Relaxed structures: amorphous SiO2/HfO2 with an oxide layer of 75% Te and 25% Mo

Each slab has the added oxide between SiO2 below and HfO2 above. Learned potentials melted, quenched and relaxed it. DFT then relaxed only its middle, for up to 12 steps.

A slab (Hf24Mo2O114Si24Te6), relaxed in r2SCAN:
170
Lattice="10.5 0 0 0 10.5 0 0 0 30" pbc="T T F"
O 3.696 0.195 5.1
O 1.957 2.213 5.138
O 0.95 10.071 5.187
O 6.264 9.827 5.301
O 7.103 7.134 5.474
O 8.821 9.131 5.483
Si 2.177 0.62 5.561
O 6.562 4.452 5.568
O 9.173 5.46 5.564
O 1.336 4.87 5.654
O 0.394 7.495 5.815
O 3.919 3.954 5.913
Si 7.304 8.705 5.928
Si 5.102 0.3 5.957
Si 2.313 3.588 6.004
Si 7.601 5.665 6.011
Si 10.387 9.056 5.971
O 5.554 1.892 6.077
Si 0.138 5.901 6.165
Si 5.445 3.518 6.371
O 2.238 0.575 7.169
O 4.855 10.169 7.441
O 6.982 8.707 7.542
O 10.259 9.547 7.514
O 2.057 3.175 7.552
O 7.612 5.646 7.633
O 0.058 5.784 7.779
O 5.776 3.847 7.961
Si 1.889 1.726 8.236
O 4.657 7.613 8.346
Si 5.565 8.991 8.307
O 2.451 6.539 8.371
O 0.335 1.472 8.633
Si 6.919 4.729 8.765
Si 10.296 10.442 8.842
Si 1.071 5.989 8.993
O 3.065 1.781 9.306
O 8.757 0.08 9.387
Si 3.513 7.201 9.401
O 8.1 3.804 9.474
O 1.563 4.762 9.922
O 0.396 7.14 9.911
O 5.476 9.464 9.857
O 6.244 5.519 9.969
O 0.632 9.795 10.061
O 2.73 8.383 10.22
O 3.916 6.203 10.597
Si 1.153 8.376 10.629
Si 3.509 2.381 10.726
Si 8.167 0.557 10.82
O 6.607 0.962 10.824
O 4.512 3.645 10.822
Si 8.718 3.491 10.954
Si 5.072 5.175 11.045
Si 5.34 0 11.106
O 8.886 1.918 11.254
O 10.196 3.964 11.301
O 4.128 1.039 11.358
Si 1.266 4.142 11.386
O 2.116 2.744 11.49
O 8.375 9.908 11.927
O 7.748 4.221 12.03
O 0.84 8.207 12.199
O 7.337 7.514 12.308
O 5.612 5.477 12.536
O 5.326 9.626 12.46
O 1.738 5.009 12.668
O 9.529 6.129 12.743
Te 7.546 5.766 13.134
Si 7.956 8.845 13.066
Si 10.408 7.399 13.288
Te 1.883 0.642 13.507
O 9.321 8.456 13.851
O 3.7 0.599 14.092
O 7.012 9.367 14.26
O 1.328 2.11 14.403
Te 5.095 9.681 14.432
O 0.891 6.848 14.454
Te 1.155 4.94 14.563
O 1.199 9.77 14.745
O 2.721 5.068 15.42
O 5.711 0.571 15.639
O 6.97 4.136 15.684
Te 5.121 4.44 15.695
O 9.023 5.641 16.019
O 5.731 6.233 16.169
O 8.12 10.162 16.547
Te 0.751 10.24 16.557
O 2.542 0.407 16.73
Mo 7.571 5.879 16.89
Mo 6.848 0.548 17.214
O 1.036 8.613 17.338
O 4.73 3.905 17.44
O 7.611 2.082 17.522
O 7.817 7.53 17.506
O 4.597 9.133 17.557
Si 3.676 10.448 17.809
O 4.723 1.145 18.115
O 7.423 4.87 18.36
O 6.84 10.184 18.876
O 2.793 9.827 19.094
Hf 4.325 3.047 19.201
O 9.784 9.641 19.202
O 2.58 1.881 19.325
O 9.877 1.872 19.326
O 2.615 4.364 19.281
O 9.931 4.383 19.28
O 2.779 7.212 19.337
Hf 8.218 3.147 19.445
O 9.824 7.151 19.354
O 6.245 7.37 19.478
Hf 4.474 8.309 19.491
Hf 0.974 8.389 19.508
Hf 8.141 8.405 19.515
O 6.29 2.474 19.683
Hf 1.016 3.208 19.809
O 4.755 4.67 20.501
O 4.694 9.868 20.745
Hf 2.799 0.55 20.842
Hf 9.768 0.459 20.8
Hf 6.316 0.728 20.785
Hf 2.808 5.747 20.778
Hf 9.802 5.751 20.818
O 7.958 4.62 20.902
Hf 6.325 5.856 20.858
O 1.087 9.825 20.964
O 7.97 9.86 21.012
O 4.433 1.859 21.248
O 8.149 1.885 21.233
O 1.058 7.112 21.223
O 8.103 7.155 21.244
O 1.043 1.842 21.34
O 1.046 4.605 21.25
O 4.485 7.086 21.303
O 2.79 0.723 22.934
O 6.295 0.723 22.934
O 9.794 0.722 22.936
O 2.798 5.973 22.934
O 6.3 5.973 22.931
O 9.795 5.972 22.933
O 2.799 3.25 23.134
O 6.301 3.251 23.131
O 9.798 3.25 23.133
O 2.798 8.502 23.129
O 6.296 8.501 23.126
O 9.798 8.5 23.129
Hf 1.047 2.139 23.42
Hf 4.55 2.14 23.419
Hf 8.048 2.138 23.421
Hf 1.048 7.389 23.416
Hf 4.547 7.389 23.414
Hf 8.047 7.388 23.414
Hf 2.799 4.724 24.521
Hf 6.301 4.728 24.519
Hf 9.798 4.724 24.521
Hf 2.796 9.976 24.519
Hf 6.296 9.973 24.518
Hf 9.796 9.975 24.519
O 1.045 0.77 24.893
O 4.545 0.771 24.891
O 8.046 0.771 24.895
O 1.047 3.578 24.948
O 4.551 3.581 24.945
O 8.049 3.581 24.945
O 1.049 6.02 24.889
O 4.55 6.021 24.888
O 8.048 6.024 24.892
O 1.047 8.829 24.941
O 4.548 8.829 24.942
O 8.045 8.83 24.938

A slab (Hf24Mo2O114Si24Te6), relaxed in r2SCAN:
170
Lattice="10.5 0 0 0 10.5 0 0 0 30" pbc="T T F"
O 8.274 3.358 5.025
O 6.327 1.685 5.107
O 5.627 4.313 5.341
O 10.084 5.055 5.434
O 4.597 10.316 5.467
O 1.891 0.118 5.566
Si 6.782 3.162 5.597
O 0.167 2.249 5.74
Si 9.652 3.538 5.881
O 1.067 7.062 5.887
O 9.02 7.674 5.907
O 9.786 10.264 5.866
Si 5.993 0.391 6.035
O 7.184 9.766 5.969
O 3.271 8.268 6.106
O 3.303 5.57 6.182
Si 10.114 6.482 6.245
Si 3.222 9.884 6.187
Si 0.534 0.724 6.269
Si 8.67 9.215 6.397
Si 4.653 4.762 6.606
Si 2.508 6.942 6.599
O 6.888 3.154 7.225
O 4.352 3.371 7.443
O 9.363 3.619 7.465
O 5.704 0.952 7.558
O 5.41 5.811 7.572
O 3.261 10.345 7.739
O 9.987 6.098 7.837
O 0.81 0.624 7.898
Si 5.638 2.513 8.031
O 8.748 9.251 8.019
O 2.224 7.022 8.191
Si 9.175 4.836 8.503
O 6.569 7.898 8.517
Si 2.168 0.381 8.788
O 7.698 5.417 8.767
Si 6.348 6.304 8.772
Si 7.746 8.823 9.21
O 1.711 9.436 9.521
O 5.728 2.606 9.619
Si 2.338 7.923 9.559
O 2.502 1.629 9.711
O 9.725 4.453 9.963
O 6.98 10.047 9.959
O 5.633 6.076 10.189
O 3.796 8.247 10.268
O 8.687 8.128 10.361
O 1.644 6.869 10.581
Te 0.066 3.004 11.029
Si 5.553 2.588 11.236
Si 2.781 1.547 11.348
O 1.453 4.277 11.288
O 3.346 0.08 11.543
O 3.995 2.543 11.645
Si 5.288 5.492 11.644
Si 2.075 5.721 11.641
Si 6.705 10.24 11.558
Si 3.891 9.089 11.667
O 6.382 1.313 11.809
O 5.996 4.032 11.795
O 3.67 5.511 11.787
Si 8.996 8.439 11.938
O 5.468 9.274 12.041
O 1.398 1.847 12.082
O 0.084 8.614 12.301
O 8.082 9.758 12.3
O 9.508 3.353 12.569
O 2.844 8.437 12.741
O 5.907 6.421 12.805
O 8.489 7.17 12.792
O 1.392 6.311 13.01
Si 1.332 7.953 13.134
Si 7.271 6.573 13.674
O 7.766 5.121 14.184
Te 9.712 4.115 14.363
O 1.079 8.25 14.719
O 0.616 2.749 14.88
O 6.982 7.623 14.877
O 4.94 2.055 15.082
O 8.532 2.957 15.226
Te 7.109 4.101 16.237
O 0.779 5.634 16.242
Mo 1.399 7.28 16.302
O 3.641 10.441 16.285
Te 0.868 1.88 16.544
Te 5.927 7.628 16.499
Mo 4.768 1.211 16.558
O 9.842 0.758 16.659
O 5.896 5.774 16.696
O 3.047 7.232 16.715
O 8.582 5.182 16.762
O 6.45 0.451 16.888
O 7.346 8.132 17.548
O 4.002 2.397 17.72
O 0.195 3.205 17.654
O 0.422 7.75 17.687
Hf 8.196 0.855 17.78
O 7.447 2.881 17.751
Hf 9.953 5.774 18.142
O 8.373 9.967 19.209
O 1.072 5.157 19.262
O 9.024 1.849 19.417
O 8.936 6.99 19.358
O 9.018 4.466 19.539
O 5.556 7.076 19.457
O 5.46 9.595 19.494
O 2.379 9.963 19.506
O 5.758 1.758 19.578
O 5.59 4.285 19.599
O 2.041 2.301 19.685
Hf 7.246 8.195 19.692
Te 3.755 8.557 19.706
Hf 4.017 2.846 19.804
Hf 0.214 3.11 19.831
Hf 7.296 3.083 19.961
Hf 5.399 5.729 20.981
O 3.509 6.816 20.959
Hf 9.079 0.298 21.053
Hf 5.676 0.385 21.1
Hf 1.909 0.546 21.097
Hf 1.769 5.748 21.135
O 3.872 1.435 21.249
O 0.172 1.633 21.232
Hf 8.985 5.835 21.166
O 7.229 6.831 21.29
O 7.404 1.566 21.385
O 3.684 4.273 21.359
O 0.224 6.838 21.42
O 0.277 4.234 21.547
O 7.314 4.316 21.546
O 3.914 9.371 21.487
O 7.308 9.464 21.473
O 0.258 9.686 21.511
O 2.019 0.13 23.176
O 5.52 0.134 23.178
O 9.01 0.134 23.177
O 2.019 5.381 23.181
O 5.52 5.385 23.182
O 9.011 5.386 23.183
O 2.022 2.855 23.372
O 5.524 2.857 23.377
O 9.021 2.858 23.375
O 2.021 8.104 23.374
O 5.521 8.107 23.378
O 9.02 8.107 23.375
Hf 0.272 3.97 23.663
Hf 3.772 3.97 23.663
Hf 7.271 3.975 23.666
Hf 0.272 9.219 23.659
Hf 3.773 9.219 23.66
Hf 7.271 9.224 23.663
Hf 2.022 1.383 24.759
Hf 5.522 1.384 24.763
Hf 9.02 1.385 24.761
Hf 2.022 6.633 24.764
Hf 5.522 6.635 24.767
Hf 9.02 6.636 24.766
O 0.269 0.089 25.129
O 3.771 0.089 25.131
O 7.27 0.09 25.139
O 0.27 5.34 25.134
O 3.771 5.339 25.137
O 7.269 5.341 25.145
O 0.273 2.53 25.188
O 3.771 2.53 25.189
O 7.273 2.532 25.189
O 0.272 7.782 25.189
O 3.771 7.782 25.191
O 7.273 7.783 25.192

A slab (Hf24Mo2O114Si24Te6), relaxed in r2SCAN:
170
Lattice="10.5 0 0 0 10.5 0 0 0 31" pbc="T T F"
O 0.204 5.222 5.549
O 10.432 10.447 5.451
O 2.629 0.649 5.552
O 7.85 9.579 5.574
O 0.784 2.546 5.729
O 2.8 4.302 5.668
O 8.093 5.905 5.74
O 5.471 4.987 5.78
O 6.049 7.687 5.933
O 9.876 7.841 5.902
O 5.212 10.276 5.948
Si 1.084 0.961 6.032
Si 1.238 4.073 6.13
Si 9.383 9.387 6.144
Si 6.55 6.152 6.247
Si 9.622 6.257 6.249
O 4.524 2.376 6.264
Si 6.425 9.243 6.332
Si 4.026 0.804 6.42
Si 4.257 4.004 6.364
O 1.032 0.646 7.62
O 1.184 4.244 7.742
O 9.28 9.691 7.749
O 6.723 6.075 7.841
O 4.113 4.438 7.921
O 9.85 6.064 7.868
O 6.734 9.429 7.934
O 3.598 0.367 7.953
O 3.609 7.583 7.984
Si 2.177 0.593 8.742
Si 8.024 10.09 8.697
O 7.815 1.216 8.788
Si 0.467 5.274 8.762
O 5.628 2.714 9.067
Si 2.951 7.065 9.247
Si 4.809 4.075 9.341
O 1.591 6.264 9.366
Si 6.651 6.468 9.381
O 2.086 1.905 9.705
O 1.831 9.787 9.701
Si 6.974 2.154 9.772
O 8.169 6.738 9.948
O 5.889 7.818 9.891
O 7.869 3.464 10.05
O 10.244 4.628 10.045
O 5.742 5.249 9.98
O 8.242 9.422 10.136
O 3.698 3.796 10.475
Si 8.821 8.027 10.71
O 10.445 8.165 10.699
O 3.547 7.145 10.755
O 6.641 1.182 11.043
Si 2.84 2.539 11.011
Si 9.116 3.931 10.968
Si 0.935 9.421 11.014
Si 4.935 7.893 11.179
O 0.089 0.177 11.53
O 3.716 1.309 11.603
O 9.761 2.587 11.552
O 4.603 9.417 11.63
O 1.897 3.167 12.194
O 8.514 4.808 12.194
O 2 9.051 12.212
O 8.369 7.933 12.253
O 5.771 7.183 12.405
Si 9.959 1.316 12.5
Si 6.987 1.31 12.612
O 6.747 2.896 12.819
Te 3.386 10.271 12.841
O 8.479 0.812 12.974
Si 7.184 7.412 13.181
O 6.013 0.489 13.629
O 0.401 1.626 13.762
Mo 7.533 4.255 13.822
O 3.578 4.161 14.039
Te 1.83 3.07 14.126
O 7.569 6.191 14.133
O 7.016 8.597 14.317
O 4.356 9.163 14.293
O 0.754 4.555 14.484
Si 5.83 9.715 14.633
O 8.691 3.425 14.678
O 6.108 4.268 14.944
Te 4.383 5.521 15.056
O 2.592 6.152 15.664
O 9.664 7.42 15.874
Hf 0.563 6.004 16.038
O 6.187 9.832 16.201
Hf 7.914 8.158 16.417
O 4.578 1.812 16.687
O 9.685 4.606 16.75
O 9.287 1.766 16.895
O 4.435 5.058 16.906
O 4.687 7.754 16.861
O 1.732 8.04 16.852
Te 5.853 2.764 17.524
Te 0.591 9.402 17.515
Te 4.623 9.47 17.65
O 8.579 9.557 17.552
Hf 3.143 6.585 17.73
O 7.392 6.9 17.744
Mo 9.675 3.158 17.787
O 1.253 5.681 17.916
O 1.65 0.223 18.415
O 0.8 3.007 18.562
O 6.526 1.311 18.719
O 6.072 9.099 18.826
O 3.34 8.374 18.888
O 8.512 3.324 19.131
O 0.264 8.377 19.071
O 4.945 3.179 19.155
Hf 7.942 10.438 19.322
O 3.198 5.309 19.423
Hf 6.79 7.255 19.606
O 6.605 5.177 19.738
O 9.703 0.771 19.797
Hf 1.281 4.845 19.862
O 9.83 5.522 19.949
Hf 1.053 1.147 20.13
O 8.327 8.561 20.084
O 4.269 0.102 20.348
O 4.948 7.054 20.415
Hf 4.758 4.785 20.585
Hf 9.979 7.452 20.619
Hf 5.449 1.731 20.714
Hf 8.111 4.474 20.818
Hf 3.709 8.828 20.81
O 1.371 3.076 20.948
O 1.448 6.649 20.947
O 6.956 0.168 21.085
O 1.767 9.995 21.078
O 6.94 3.034 21.384
O 4.097 3.122 21.404
O 7.94 6.54 21.362
O 5.208 8.683 22.386
O 0.195 4.94 22.648
O 5.387 5.293 22.55
O 0.075 8.205 22.567
O 0.254 1.248 22.691
O 2.718 8.4 22.736
O 5.53 1.434 22.794
O 2.795 4.938 22.796
O 2.735 1.282 22.882
Hf 1.895 3.145 23.023
Hf 1.688 6.6 23.042
Hf 6.722 10.095 23.029
O 7.99 4.638 23.086
Hf 1.607 10.096 23.106
Hf 6.931 6.465 23.213
O 7.966 8.49 23.257
O 8.041 1.006 23.681
Hf 6.842 2.943 24.172
Hf 4.205 8.373 24.151
Hf 9.569 4.824 24.27
Hf 4.325 5.074 24.305
Hf 9.627 8.165 24.307
Hf 4.257 1.186 24.403
Hf 9.802 1.486 24.402
O 0.566 3.149 24.549
O 3.481 3.15 24.474
O 0.375 6.576 24.611
O 3.062 6.691 24.64
O 5.554 6.902 24.587
O 5.5 9.909 24.599
O 8.435 6.516 24.73
O 2.951 10.033 24.712
O 10.473 10.061 24.755
O 8.653 3.096 25.111
O 6.013 4.429 25.091
O 5.783 1.877 25.411

A slab (Hf24Mo2O114Si24Te6), relaxed in r2SCAN:
170
Lattice="10.5 0 0 0 10.5 0 0 0 30" pbc="T T F"
O 8.019 7.15 5.069
O 6.321 9.27 5.175
O 5.318 6.712 5.321
O 8.17 0.663 5.525
O 4.869 4.063 5.462
Si 6.573 7.713 5.647
O 5.598 1.404 5.697
O 0.346 6.641 5.717
O 3.066 2.214 5.875
Si 6.651 0.181 5.961
O 2.818 5.676 5.968
O 0.367 1.914 6.113
Si 4.449 5.534 6.062
Si 9.285 6.987 6.108
Si 4.62 2.615 6.194
O 8.524 3.012 6.294
Si 9.27 1.555 6.39
O 1.88 10.378 6.44
Si 1.857 1.486 6.672
Si 1.638 6.504 6.718
O 9.398 8.479 6.76
O 8.886 5.684 6.99
O 2.342 7.92 7.038
O 6.735 7.722 7.267
Si 8.494 4.187 7.407
O 6.513 10.289 7.56
O 9.37 0.597 7.713
O 4.791 5.529 7.657
Si 1.972 9.331 7.673
O 4.869 2.918 7.796
Si 9.541 9.507 8.016
O 7.057 4.287 8.107
O 1.124 5.967 8.185
O 2.27 1.735 8.26
O 9.59 3.572 8.434
Si 6.81 8.898 8.377
Si 5.484 4.293 8.451
O 0.569 9.319 8.509
O 3.149 9.835 8.665
O 8.314 9.04 9.025
O 5.582 8.442 9.403
Si 2.781 0.772 9.483
O 2.691 4.21 9.494
Si 1.938 5.65 9.558
O 3.099 6.798 9.859
O 5.219 4.068 10.004
Si 9.992 4.056 9.985
O 3.783 1.825 10.245
Si 3.781 3.458 10.427
O 0.543 5.294 10.374
Si 4.518 7.577 10.386
O 1.85 0.293 10.726
O 8.563 4.388 10.678
O 0.16 2.792 10.764
O 5.475 6.412 11.03
O 10.127 9.451 11.033
O 7.387 0.131 11.219
O 7.693 7.652 11.473
O 4.038 8.508 11.606
Mo 8.39 9.352 11.715
Si 0.801 10.269 11.822
O 3.574 3.92 11.953
O 6.849 2.895 12.178
Si 8.015 3.997 12.166
Si 6.6 6.654 12.169
Si 0.109 2.594 12.39
O 0.044 0.988 12.585
O 7.35 5.359 12.743
Te 5.449 1.739 12.98
O 9.323 3.406 12.951
O 1.421 9.298 12.985
O 1.444 3.041 13.148
O 5.349 10.217 13.071
Si 2.9 3.68 13.421
O 5.918 7.419 13.433
O 8.628 9.522 13.381
Te 4.484 8.663 13.591
O 3.925 2.599 14.12
O 2.695 5.039 14.254
O 0.066 7.05 14.333
O 6.56 1.531 14.461
Te 0.548 8.802 14.704
O 2.076 8.067 15.492
O 5.482 9.012 15.455
Hf 1.473 5.918 15.555
O 8.259 2.866 15.824
O 0.3 4.283 15.783
Si 6.832 2.077 15.982
O 7.746 5.974 15.974
O 8.499 8.662 16.011
O 5.551 3.071 16.319
O 3.939 0.493 16.566
Te 3.949 2.269 17.046
Te 9.532 3.653 17.027
Mo 8.215 7.282 16.957
O 6.799 0.952 17.094
O 2.634 5.926 17.108
Te 4.704 8.816 17.136
O 9.967 6.683 17.385
O 10.446 2.082 17.492
O 6.138 7.494 17.58
O 5.307 9.832 18.719
O 4.774 2.155 18.758
O 0.831 10.257 18.946
O 8.137 2.389 18.953
O 8.184 7.546 18.99
Hf 6.568 1.079 19.131
O 1.012 4.85 19.072
O 4.69 4.933 19.055
Hf 2.827 6.015 19.069
O 8.229 10.287 19.09
Hf 9.837 1.019 19.194
O 8.027 5.14 19.175
Hf 6.268 6.326 19.471
Hf 9.99 6.367 19.481
O 1.409 7.403 19.537
O 4.234 7.44 19.568
O 10.061 2.533 20.536
O 2.821 2.577 20.509
Hf 1.055 9.143 20.528
Hf 4.58 3.56 20.562
Hf 8.105 3.695 20.561
Hf 8.157 8.952 20.6
Hf 4.754 9.066 20.613
O 6.347 2.526 20.686
Hf 1.216 3.67 20.691
O 6.433 7.793 20.829
O 9.851 7.851 20.838
O 2.875 5.106 21.034
O 2.926 9.863 21.005
O 6.378 10.36 20.995
O 6.339 5.039 21.093
O 9.844 5.056 21.087
O 9.852 10.364 21.082
O 1.129 3.888 22.724
O 4.625 3.89 22.726
O 8.134 3.892 22.726
O 1.125 9.139 22.718
O 4.635 9.14 22.72
O 8.129 9.142 22.719
O 1.133 1.167 22.907
O 4.628 1.168 22.912
O 8.13 1.167 22.912
O 1.13 6.414 22.916
O 4.63 6.416 22.914
O 8.128 6.416 22.915
Hf 2.879 0.05 23.198
Hf 9.881 0.048 23.199
Hf 6.379 0.051 23.2
Hf 2.879 5.297 23.209
Hf 6.378 5.3 23.206
Hf 9.879 5.297 23.209
Hf 1.132 2.632 24.305
Hf 4.628 2.633 24.307
Hf 8.132 2.633 24.305
Hf 1.129 7.883 24.303
Hf 4.63 7.884 24.303
Hf 8.129 7.887 24.304
O 2.879 1.48 24.732
O 6.379 1.486 24.728
O 9.883 1.483 24.725
O 2.875 3.923 24.683
O 6.38 3.926 24.677
O 9.884 3.926 24.683
O 2.882 6.734 24.735
O 6.378 6.737 24.732
O 9.877 6.736 24.732
O 2.877 9.174 24.666
O 6.381 9.179 24.675
O 9.879 9.177 24.674

A slab (Hf24Mo2O114Si24Te6), relaxed in r2SCAN:
170
Lattice="10.5 0 0 0 10.5 0 0 0 30" pbc="T T F"
O 5.676 0.878 5.039
O 5.989 3.707 5.171
O 4.788 8.552 5.255
O 7.83 5.786 5.447
O 5.156 6.067 5.801
Si 5.959 2.256 5.921
Si 6.423 5.077 5.947
O -0.001 6.681 5.894
O 2.629 6.923 5.933
Si 5.198 10.013 5.858
Si 4.192 7.309 6.161
O 2.158 2.069 6.315
O 1.403 4.589 6.311
Si 8.938 6.659 6.301
O 8.448 8.192 6.294
O 8.978 0.225 6.529
O 7.445 2.252 6.544
O 3.774 10.405 6.527
Si 1.363 6.176 6.634
O 10.113 2.678 6.837
O 6.44 9.789 6.879
O 4.737 2.256 7.021
Si 1.163 3.161 6.997
Si 3.377 1.341 7.111
Si 8.837 1.728 7.142
Si 8.029 9.513 7.087
O 6.666 4.734 7.541
O 8.926 6.031 7.812
O 4.245 7.67 7.758
O 1.363 6.406 8.261
O 6.693 7.176 8.382
Si 7.486 5.762 8.495
O 2.813 1.052 8.608
O 1.645 3.34 8.553
O 8.643 1.626 8.749
O 8.263 9.516 8.697
Si 5.213 7.354 8.999
O 4.857 5.705 9.33
Si 2.464 2.357 9.53
Si 7.97 0.348 9.614
Si 1.162 7.29 9.614
O 0.245 8.659 9.753
O 3.78 3.247 9.928
O 6.404 0.585 10.078
O 8.057 5.7 10.084
O 2.596 7.784 10.138
Si 4.444 4.621 10.443
O 0.344 6.155 10.454
O 5.14 7.987 10.453
O 1.547 1.807 10.702
O 8.831 10.386 10.894
Si 9.354 6.191 11.049
Si 9.953 9.22 11.09
O 3.933 9.995 11.067
Si 3.681 8.372 11.222
Si 5.34 0.301 11.336
O 5.787 4.285 11.38
O 3.431 5.383 11.45
O 9.229 7.773 11.602
O 4.735 1.692 11.947
O 0.494 10.166 11.988
Si 0.966 1.248 12.106
O 9.318 5.005 12.203
O 6.188 9.957 12.428
O 10.344 2.377 12.54
O 1.346 4.527 12.608
Te 6.511 5.531 12.618
O 3.396 7.789 12.662
Si 10.386 3.962 12.975
O 2.238 1.315 13.117
Si 3.749 1.929 13.233
Te 2.983 5.359 13.278
O 3.69 3.528 13.546
O 7.485 1.481 13.588
O 5.057 5.811 13.73
O 7.163 4.312 13.943
O 8.497 9.475 14.123
Mo 7.068 10.41 14.061
O 4.439 1.038 14.414
O 10.123 4.124 14.557
O 5.623 9.229 14.903
Te 3.925 9.825 15.303
Te 6.557 4.66 15.783
O 9.741 1.879 15.901
O 7.172 0.545 16.014
Si 9.772 3.483 16.007
O 5.762 3.057 16.111
O 8.314 4.275 16.409
O 1.498 6.335 16.419
O 3.865 7.768 16.486
O 10.401 9.455 16.741
O 4.333 0.238 16.896
Hf 8.921 0.504 17.046
Te 9.441 7.878 16.966
O 0.281 3.865 17.187
O 7.881 8.921 17.208
O 3.959 5.037 17.349
Mo 2.935 6.524 17.333
Hf 5.954 1.387 17.366
O 7.919 2.11 17.994
O 9.235 7.541 18.832
O 2.528 7.674 18.813
O 6.188 0.09 18.989
O 5.575 2.598 18.981
O 9.098 10.428 19.013
O 2.387 2.739 19.094
Hf 0.691 3.944 19.129
O 2.245 5.29 19.098
O 9.26 4.771 19.244
O 5.962 5.035 19.172
O 5.932 7.821 19.204
Hf 7.528 3.736 19.391
Hf 4.022 3.912 19.446
Hf 7.563 8.958 19.43
Te 3.932 9.107 19.435
O 2.431 10.325 19.372
O 0.21 2.287 20.187
Hf 2.144 1.281 20.618
Hf 9.337 0.921 20.728
Hf 5.805 1.22 20.704
O 7.632 2.286 20.748
Hf 9.395 6.339 20.68
Hf 5.917 6.436 20.668
Hf 2.17 6.57 20.734
O 4.046 2.33 20.901
O 0.497 7.511 20.859
O 7.735 7.53 20.902
O 3.944 7.701 20.862
O 0.639 4.963 21.088
O 7.544 5.006 21.149
O 4.095 5.111 21.069
O 4.339 10.242 21.082
O 7.556 10.218 21.15
O 0.559 0.006 21.246
O 2.337 0.94 22.801
O 5.837 0.944 22.801
O 9.33 0.945 22.802
O 2.338 6.19 22.8
O 5.836 6.193 22.799
O 9.329 6.194 22.8
O 2.342 3.664 22.992
O 5.842 3.667 22.997
O 9.341 3.668 22.998
O 2.343 8.915 22.993
O 5.843 8.917 22.998
O 9.34 8.919 22.998
Hf 0.592 4.781 23.284
Hf 4.092 4.782 23.284
Hf 7.59 4.784 23.287
Hf 0.592 10.031 23.285
Hf 4.093 10.031 23.286
Hf 7.59 10.034 23.289
Hf 2.342 2.195 24.384
Hf 5.842 2.196 24.387
Hf 9.341 2.198 24.387
Hf 2.342 7.444 24.383
Hf 5.842 7.444 24.386
Hf 9.341 7.447 24.386
O 0.588 0.902 24.754
O 4.092 0.901 24.757
O 7.587 0.905 24.761
O 0.594 3.343 24.811
O 4.09 3.343 24.811
O 7.593 3.346 24.813
O 0.588 6.152 24.752
O 4.091 6.15 24.756
O 7.587 6.154 24.759
O 0.594 8.592 24.81
O 4.091 8.592 24.811
O 7.593 8.595 24.813
